Relaxed point defects in Y2Zr4C3N3 (P-3m1)

Each is one defect in a periodic cell, named by the atoms that it adds and removes. Nearby atoms may have rearranged, and its site needn't be the most stable one. Unless it was free, the lattice is the bulk crystal's, which may come from another functional.

One interstitial He atom (C9HeN9Y6Zr12), relaxed in r2SCAN with the lattice free:
37
Lattice="0 0 16.5001 5.0472 2.914 16.5001 -5.0472 2.914 16.5001" pbc="T T T"
N -3.363 1.945 13.632
N 0.016 1.921 13.632
N -1.614 2.862 16.5
Y -0.043 1.955 17.966
Zr -5.027 2.91 20.779
Zr -1.698 2.91 20.779
Zr 1.685 2.88 20.779
C 0.002 1.929 22.032
Zr 0.002 3.872 23.441
Zr 3.367 3.872 23.441
Zr -3.363 3.872 23.452
C -1.681 2.901 24.773
C 1.685 2.899 24.773
Zr 0.003 1.928 26.102
C -3.363 3.872 27.51
C 0.002 3.872 27.514
C 3.367 3.872 27.514
Zr -1.678 2.899 28.766
Zr 1.685 2.903 28.766
N -1.694 4.835 30.132
Y -3.363 3.872 31.513
Y 0.002 3.872 31.592
Y 3.367 3.872 31.592
N 1.685 2.976 33
N -0.064 5.776 33
He -3.363 3.872 33.755
Y 1.685 4.791 34.466
Y -1.635 4.869 34.466
N 0.002 3.872 35.883
N 3.367 3.872 35.883
N -3.363 3.872 35.981
C -1.68 4.843 38.532
C 1.685 4.843 38.532
C 0.003 5.815 41.273
Zr -1.681 4.842 42.602
Zr 1.685 4.844 42.602
Zr 0 5.813 45.266
